Relaxed surfaces of Ta2Mo16Te24H3 (P-1)

Miller indices refer to the conventional cell with roughly a = 21.6 Å, b = 7.2 Å, c = 7.2 Å, alpha = 92.0°, beta = 91.9°, gamma = 93.0°. A slab's termination, or an adsorbate's site, needn't be the most stable one. Unless it was free, the lattice is the bulk crystal's, which may come from another functional.

A (001) slab with C added as an adsorbate (1 C, 6 H, 32 Mo, 4 Ta and 48 Te atoms), relaxed in RPBE with the first 45 atoms held:
91
Lattice="7.2715 0 0 1.1634 21.9344 0 0 0 27.8629" pbc="T T F"
Te 3.187 5.682 6.194
Te 3.91 20.16 6.213
Te 3.502 12.963 6.26
Te 1.631 2.102 6.878
Te 2.125 9.361 6.91
Te 2.44 16.645 6.96
Ta 3.875 0.563 7.094
Te 6.742 6.469 7.241
Mo 4.393 7.909 7.221
Te 7.496 21.108 7.241
Te 7.071 13.77 7.309
Mo 4.717 15.193 7.27
Te 5.361 2.799 8
Te 5.789 10.122 8.077
Te 6.111 17.42 8.113
Mo 2.108 7.006 8.415
Mo 2.794 21.64 8.397
Mo 2.434 14.296 8.472
Mo 4.463 5.508 8.65
Mo 4.789 12.814 8.718
Mo 5.169 20.103 8.718
H 3.505 0.052 9.047
H 3.935 7.372 9.048
H 4.26 14.679 9.103
Mo 2.972 1.953 9.312
Mo 3.393 9.252 9.368
Mo 3.714 16.557 9.413
Mo 5.391 0.441 9.582
Mo 5.787 7.766 9.602
Mo 6.109 15.069 9.657
Te 2.075 4.65 9.867
Te 2.412 11.951 9.939
Te 2.788 19.285 9.902
Te 0.68 0.962 10.729
Te 1.138 8.299 10.732
Te 1.463 15.615 10.785
Mo 3.498 6.862 10.891
Mo 3.822 14.168 10.948
Te 5.838 5.4 11.023
Te 6.158 12.715 11.099
Te 6.608 20.006 11.068
Ta 4.274 21.5 11.053
Te 4.35 1.99 11.73
Te 4.763 9.223 11.764
Te 5.073 16.541 11.816
Te 2.965 5.897 13.58
Te 3.251 13.192 13.624
Te 3.549 20.436 13.636
Ta 3.678 0.91 14.348
Te 1.393 2.469 14.302
Te 1.894 9.74 14.279
Te 2.16 17.01 14.323
Mo 4.22 8.274 14.441
Mo 4.492 15.565 14.486
Te 6.572 6.82 14.61
Te 6.863 14.163 14.667
Te 7.24 21.418 14.707
Te 5.156 3.138 15.44
Te 5.63 10.49 15.431
Te 5.881 17.795 15.479
Mo 1.929 7.386 15.733
Mo 1.41 0.061 15.781
Mo 2.213 14.65 15.778
Mo 4.319 5.889 15.988
Mo 4.612 13.187 16.035
Mo 4.902 20.465 16.071
H 3.266 0.438 16.306
H 3.78 7.769 16.283
H 4.057 15.065 16.333
Mo 2.75 2.298 16.684
Mo 3.248 9.635 16.667
Mo 3.488 16.916 16.722
Mo 5.597 8.158 16.925
Mo 5.181 0.838 17.006
Mo 5.867 15.456 16.98
Te 1.911 5.047 17.284
Te 2.219 12.309 17.321
Te 2.461 19.593 17.316
Te 0.443 1.557 18.109
Mo 3.313 7.273 18.12
Te 0.964 8.693 18.072
Te 1.235 15.939 18.144
Mo 3.594 14.536 18.163
Ta 3.829 21.82 18.238
Te 5.585 5.799 18.444
Te 5.861 13.101 18.505
Te 6.216 20.151 18.56
C 4.596 0.311 18.836
Te 4.541 9.494 19.13
Te 4.059 2.365 19.226
Te 4.786 16.791 19.191

A (001) slab with C added as an adsorbate (1 C, 6 H, 32 Mo, 4 Ta and 48 Te atoms), relaxed in RPBE with the first 45 atoms held:
91
Lattice="7.2715 0 0 1.1634 21.9344 0 0 0 27.8629" pbc="T T F"
Te 3.187 5.682 6.194
Te 3.91 20.16 6.213
Te 3.502 12.963 6.26
Te 1.631 2.102 6.878
Te 2.125 9.361 6.91
Te 2.44 16.645 6.96
Ta 3.875 0.563 7.094
Te 6.742 6.469 7.241
Mo 4.393 7.909 7.221
Te 7.496 21.108 7.241
Te 7.071 13.77 7.309
Mo 4.717 15.193 7.27
Te 5.361 2.799 8
Te 5.789 10.122 8.077
Te 6.111 17.42 8.113
Mo 2.108 7.006 8.415
Mo 2.794 21.64 8.397
Mo 2.434 14.296 8.472
Mo 4.463 5.508 8.65
Mo 4.789 12.814 8.718
Mo 5.169 20.103 8.718
H 3.505 0.052 9.047
H 3.935 7.372 9.048
H 4.26 14.679 9.103
Mo 2.972 1.953 9.312
Mo 3.393 9.252 9.368
Mo 3.714 16.557 9.413
Mo 5.391 0.441 9.582
Mo 5.787 7.766 9.602
Mo 6.109 15.069 9.657
Te 2.075 4.65 9.867
Te 2.412 11.951 9.939
Te 2.788 19.285 9.902
Te 0.68 0.962 10.729
Te 1.138 8.299 10.732
Te 1.463 15.615 10.785
Mo 3.498 6.862 10.891
Mo 3.822 14.168 10.948
Te 5.838 5.4 11.023
Te 6.158 12.715 11.099
Te 6.608 20.006 11.068
Ta 4.274 21.5 11.053
Te 4.35 1.99 11.73
Te 4.763 9.223 11.764
Te 5.073 16.541 11.816
Te 2.926 5.915 13.573
Te 3.218 13.166 13.606
Te 3.66 20.432 13.663
Te 1.863 9.756 14.261
Te 2.16 16.992 14.319
Ta 3.769 0.924 14.411
Te 1.41 2.42 14.4
Mo 4.189 8.294 14.425
Mo 4.495 15.521 14.466
Te 6.547 6.855 14.585
Te 6.854 14.092 14.635
Te 7.35 21.399 14.659
Te 5.172 3.27 15.302
Te 5.613 10.499 15.396
Te 5.937 17.72 15.477
Mo 1.901 7.406 15.726
Mo 1.473 0.024 15.797
Mo 2.201 14.637 15.76
Mo 4.296 5.947 15.97
Mo 4.588 13.145 16.007
Mo 5.091 20.409 16.023
H 3.348 0.357 16.306
H 3.742 7.812 16.283
H 4.059 15.021 16.315
Mo 3.221 9.671 16.645
Mo 3.541 16.883 16.693
Mo 2.801 2.391 16.79
Mo 5.569 8.195 16.906
Mo 5.89 15.383 16.946
Mo 5.416 0.727 17.025
C 4.681 2.506 17.339
Te 1.876 5.078 17.31
Te 2.181 12.308 17.309
Te 2.66 19.561 17.27
Mo 3.294 7.307 18.117
Te 0.939 8.715 18.058
Mo 3.596 14.506 18.145
Te 1.251 15.951 18.114
Te 0.617 1.303 18.233
Ta 4.122 21.72 18.182
Te 5.575 5.85 18.417
Te 6.462 20.272 18.441
Te 5.851 13.043 18.474
Te 4.513 9.54 19.106
Te 4.81 16.729 19.159
Te 4.132 2.033 19.429

A (001) slab with O added as an adsorbate (6 H, 32 Mo, 1 O, 4 Ta and 48 Te atoms), relaxed in RPBE with the first 45 atoms held:
91
Lattice="7.2715 0 0 1.1634 21.9344 0 0 0 27.8629" pbc="T T F"
Te 3.187 5.682 6.194
Te 3.91 20.16 6.213
Te 3.502 12.963 6.26
Te 1.631 2.102 6.878
Te 2.125 9.361 6.91
Te 2.44 16.645 6.96
Ta 3.875 0.563 7.094
Te 6.742 6.469 7.241
Mo 4.393 7.909 7.221
Te 7.496 21.108 7.241
Te 7.071 13.77 7.309
Mo 4.717 15.193 7.27
Te 5.361 2.799 8
Te 5.789 10.122 8.077
Te 6.111 17.42 8.113
Mo 2.108 7.006 8.415
Mo 2.794 21.64 8.397
Mo 2.434 14.296 8.472
Mo 4.463 5.508 8.65
Mo 4.789 12.814 8.718
Mo 5.169 20.103 8.718
H 3.505 0.052 9.047
H 3.935 7.372 9.048
H 4.26 14.679 9.103
Mo 2.972 1.953 9.312
Mo 3.393 9.252 9.368
Mo 3.714 16.557 9.413
Mo 5.391 0.441 9.582
Mo 5.787 7.766 9.602
Mo 6.109 15.069 9.657
Te 2.075 4.65 9.867
Te 2.412 11.951 9.939
Te 2.788 19.285 9.902
Te 0.68 0.962 10.729
Te 1.138 8.299 10.732
Te 1.463 15.615 10.785
Mo 3.498 6.862 10.891
Mo 3.822 14.168 10.948
Te 5.838 5.4 11.023
Te 6.158 12.715 11.099
Te 6.608 20.006 11.068
Ta 4.274 21.5 11.053
Te 4.35 1.99 11.73
Te 4.763 9.223 11.764
Te 5.073 16.541 11.816
Te 2.906 5.842 13.545
Te 3.192 13.187 13.605
Te 3.567 20.396 13.597
Ta 3.644 0.884 14.308
Te 1.307 2.375 14.266
Te 1.812 9.677 14.256
Mo 4.147 8.226 14.416
Te 2.091 17.012 14.385
Mo 4.434 15.551 14.494
Te 6.5 6.767 14.578
Te 6.799 14.126 14.656
Te 7.21 21.402 14.693
Te 5.545 10.444 15.428
Te 5.081 3.08 15.477
Te 5.816 17.774 15.52
Mo 1.856 7.321 15.697
Mo 1.379 0.001 15.775
Mo 2.153 14.625 15.777
Mo 4.255 5.837 15.952
Mo 4.545 13.146 16.008
Mo 4.875 20.444 16.078
H 3.21 0.397 16.247
H 3.699 7.713 16.256
H 3.996 15.025 16.335
Mo 3.164 9.574 16.648
Mo 2.676 2.206 16.677
Mo 3.455 16.883 16.758
Mo 5.517 8.102 16.9
Mo 4.967 0.729 16.986
Mo 5.818 15.393 16.984
Te 1.847 4.96 17.231
Te 2.151 12.262 17.29
Te 2.485 19.607 17.325
Te 0.356 1.331 18.049
Te 0.886 8.61 18.047
Mo 3.238 7.193 18.09
Mo 3.536 14.473 18.159
Te 1.184 15.91 18.154
Te 5.522 5.742 18.4
Te 5.805 13.026 18.469
Te 6.11 20.342 18.531
Ta 3.664 21.603 19.04
Te 4.446 9.423 19.11
Te 3.88 2.103 19.181
Te 4.728 16.692 19.214
O 3.264 21.157 20.672

A (001) slab (6 H, 32 Mo, 4 Ta and 48 Te atoms), relaxed in RPBE with the first 45 atoms held:
90
Lattice="7.2715 0 0 1.1634 21.9344 0 0 0 27.8629" pbc="T T F"
Te 3.187 5.682 6.194
Te 3.91 20.16 6.213
Te 3.502 12.963 6.26
Te 1.631 2.102 6.878
Te 2.125 9.361 6.91
Te 2.44 16.645 6.96
Ta 3.875 0.563 7.094
Te 6.742 6.469 7.241
Mo 4.393 7.909 7.221
Te 7.496 21.108 7.241
Te 7.071 13.77 7.309
Mo 4.717 15.193 7.27
Te 5.361 2.799 8
Te 5.789 10.122 8.077
Te 6.111 17.42 8.113
Mo 2.108 7.006 8.415
Mo 2.794 21.64 8.397
Mo 2.434 14.296 8.472
Mo 4.463 5.508 8.65
Mo 4.789 12.814 8.718
Mo 5.169 20.103 8.718
H 3.505 0.052 9.047
H 3.935 7.372 9.048
H 4.26 14.679 9.103
Mo 2.972 1.953 9.312
Mo 3.393 9.252 9.368
Mo 3.714 16.557 9.413
Mo 5.391 0.441 9.582
Mo 5.787 7.766 9.602
Mo 6.109 15.069 9.657
Te 2.075 4.65 9.867
Te 2.412 11.951 9.939
Te 2.788 19.285 9.902
Te 0.68 0.962 10.729
Te 1.138 8.299 10.732
Te 1.463 15.615 10.785
Mo 3.498 6.862 10.891
Mo 3.822 14.168 10.948
Te 5.838 5.4 11.023
Te 6.158 12.715 11.099
Te 6.608 20.006 11.068
Ta 4.274 21.5 11.053
Te 4.35 1.99 11.73
Te 4.763 9.223 11.764
Te 5.073 16.541 11.816
Te 2.929 5.845 13.552
Te 3.241 13.164 13.606
Te 3.649 20.388 13.638
Ta 3.727 0.879 14.308
Te 1.398 2.38 14.299
Te 1.845 9.674 14.273
Te 2.166 16.988 14.348
Mo 4.18 8.219 14.421
Mo 4.507 15.526 14.478
Te 6.541 6.772 14.582
Te 6.869 14.09 14.635
Te 7.322 21.426 14.639
Te 5.592 10.434 15.425
Te 5.214 3.101 15.455
Te 5.93 17.737 15.497
Mo 1.895 7.318 15.712
Mo 1.451 0.009 15.784
Mo 2.219 14.623 15.769
Mo 4.289 5.828 15.954
Mo 4.614 13.136 16
Mo 5.032 20.433 16.055
H 3.332 0.399 16.319
H 3.745 7.706 16.266
H 4.071 15.015 16.322
Mo 2.836 2.282 16.648
Mo 3.217 9.572 16.652
Mo 3.544 16.879 16.719
Mo 5.571 8.09 16.895
Mo 5.205 0.75 16.969
Mo 5.899 15.382 16.953
Te 1.894 4.966 17.258
Te 2.219 12.265 17.294
Te 2.644 19.587 17.368
Te 0.507 1.276 18.125
Mo 3.289 7.192 18.099
Te 0.934 8.616 18.06
Mo 3.615 14.478 18.148
Te 1.265 15.917 18.129
Ta 4.13 21.825 18.275
Te 5.565 5.739 18.404
Te 5.885 13.026 18.457
Te 6.372 20.284 18.487
Te 4.505 9.421 19.109
Te 4.096 2.228 19.155
Te 4.821 16.707 19.173
